Relaxed structures: P3m1 CuScS2(11-20) on Pnnm RuSb2(010)

1 cell of CuScS2(11-20) on 2 of RuSb2(010), with [0001] along [100]; the film is strained by −0.4% and −0.8% in the plane and +0.6% along its normal. The learned potential PET-MAD placed the film on the substrate, for up to three pairs of terminations. DFT then relaxed up to 6 Å on each side of the interface, with the rest of the substrate held and the rest of the film rigid, and the same atoms of each slab alone.

The interface (12 Cu, 14 Ru, 24 S, 28 Sb and 12 Sc atoms), relaxed in r2SCAN+rVV10:
90
Lattice="0 5.9599 0 -6.4025 0 0 0 0 57.6" pbc="T T F"
Sb -4.803 4.1 6.592
Sb -1.602 4.1 6.592
Ru -6.401 5.875 7.73
Ru -3.2 5.875 7.73
Sb -4.799 1.877 8.506
Sb -1.598 1.877 8.506
Sb -3.203 4.862 10.034
Sb -0.002 4.862 10.034
Ru -4.805 2.97 10.948
Ru -1.604 2.97 10.948
Sb -3.201 1.085 11.9
Sb 0 1.085 11.9
Sb -4.802 4.065 13.353
Sb -1.601 4.065 13.353
Ru -3.201 0 14.301
Ru 0 0 14.301
Sb -4.802 1.895 15.249
Sb -1.601 1.895 15.249
Sb -3.201 4.875 16.701
Sb 0 4.875 16.701
Ru -4.802 2.98 17.649
Ru -1.601 2.98 17.649
Sb -3.201 1.085 18.597
Sb 0 1.085 18.597
Sb -4.802 4.065 20.049
Sb -1.601 4.065 20.049
Ru -3.201 0 20.997
Ru 0 0 20.997
Sb -4.802 1.895 21.945
Sb -1.601 1.895 21.945
Sb -3.201 4.875 23.397
Sb 0 4.875 23.397
Ru -4.801 2.991 24.36
Ru -1.599 2.995 24.351
Sb -3.181 1.093 25.288
Sb -0.022 1.09 25.275
Sb -4.824 4.257 26.646
Sb -1.607 4.059 26.796
Ru -0.042 0.044 27.676
Ru -3.185 0.055 27.712
Sb -4.827 1.964 28.254
Sb -1.599 1.847 28.71
Cu -5.432 0.13 30.21
S -3.194 5.345 30.23
Sc -1.015 4.11 30.432
S -5.342 2.526 30.602
Cu -2.179 0.431 32.002
Sc -4.158 4.075 32.227
S -6.375 5.572 32.219
S -2.066 2.675 32.26
Cu -5.279 0.453 34.046
S -3.12 5.621 34.041
S -5.261 2.7 34.084
Sc -0.997 4.034 34.082
Cu -2.082 0.47 35.933
S -2.08 2.715 35.934
Sc -4.21 4.054 35.934
S -6.333 5.603 35.933
Cu -5.283 0.47 37.807
S -5.281 2.715 37.807
Sc -1.009 4.054 37.807
S -3.132 5.603 37.806
Cu -2.082 0.47 39.68
S -2.08 2.715 39.68
Sc -4.21 4.054 39.681
S -6.333 5.603 39.679
Cu -5.283 0.47 41.554
S -5.281 2.715 41.554
Sc -1.009 4.054 41.554
S -3.132 5.603 41.553
Cu -2.082 0.47 43.427
S -2.08 2.715 43.427
Sc -4.21 4.054 43.428
S -6.333 5.603 43.426
Cu -5.283 0.47 45.3
S -5.281 2.715 45.301
Sc -1.009 4.054 45.301
S -3.132 5.603 45.3
Sc -4.211 4.064 47.106
Cu -2.061 0.498 47.15
S -2.068 2.739 47.184
S -6.338 5.579 47.158
S -5.317 2.667 48.953
S -3.12 5.642 49.046
Cu -5.35 0.422 49.098
Sc -1.052 4.019 49.217
Cu -1.605 0.774 50.381
Sc -4.239 4.06 50.602
S -6.25 5.47 50.985
S -2.228 2.777 51.063

The strained slab of P3m1 CuScS2(11-20) alone (12 Cu, 24 S and 12 Sc atoms), relaxed in r2SCAN+rVV10:
48
Lattice="0 5.9599 0 -6.4025 0 0 0 0 34.56" pbc="T T F"
S -5.411 2.783 6.85
S -3.036 5.482 6.912
Sc -1.02 4.081 7.298
Cu -4.783 0.77 7.507
Sc -4.235 4.031 8.698
Cu -2.124 0.436 8.784
S -2.087 2.678 8.944
S -6.303 5.654 8.853
S -5.252 2.743 10.717
S -3.116 5.596 10.732
Cu -5.243 0.501 10.751
Sc -0.987 4.084 10.797
Cu -2.063 0.482 12.596
S -2.061 2.726 12.597
Sc -4.191 4.065 12.597
S -6.314 5.614 12.596
Cu -5.264 0.482 14.47
S -5.262 2.726 14.47
Sc -0.99 4.065 14.471
S -3.113 5.614 14.469
Cu -2.063 0.482 16.343
S -2.061 2.726 16.343
Sc -4.191 4.065 16.344
S -6.314 5.614 16.343
Cu -5.264 0.482 18.217
S -5.262 2.726 18.217
Sc -0.99 4.065 18.217
S -3.113 5.614 18.216
Cu -2.063 0.482 20.09
S -2.061 2.726 20.09
Sc -4.191 4.065 20.091
S -6.314 5.614 20.09
Cu -5.264 0.482 21.964
S -5.262 2.726 21.964
Sc -0.99 4.065 21.964
S -3.113 5.614 21.963
Cu -2.042 0.51 23.813
S -2.049 2.75 23.847
Sc -4.192 4.075 23.769
S -6.319 5.59 23.821
S -5.298 2.679 25.616
S -3.1 5.653 25.709
Cu -5.33 0.433 25.761
Sc -1.033 4.03 25.88
Cu -1.586 0.785 27.044
Sc -4.22 4.071 27.265
S -6.231 5.481 27.648
S -2.209 2.788 27.727
